Relaxed surfaces of TbCrSi (P4/nmm)

Miller indices refer to the conventional cell with roughly a = 4.0 Å, c = 7.3 Å. A slab's termination, or an adsorbate's site, needn't be the most stable one. Unless it was free, the lattice is the bulk crystal's, which may come from another functional.

A (001) slab (4 Cr, 4 Si and 4 Tb atoms), relaxed in r2SCAN:
12
Lattice="4.094 0 0 0 4.094 0 0 0 27.1949" pbc="T T F"
Tb 0 2.047 7.792
Si 2.047 0 8.48
Cr 0 0 10.055
Cr 2.047 2.047 10.055
Si 0 2.047 11.65
Tb 2.047 0 12.398
Tb 0 2.047 14.797
Si 2.047 0 15.545
Cr 0 0 17.14
Cr 2.047 2.047 17.139
Si 0 2.047 18.715
Tb 2.047 0 19.403
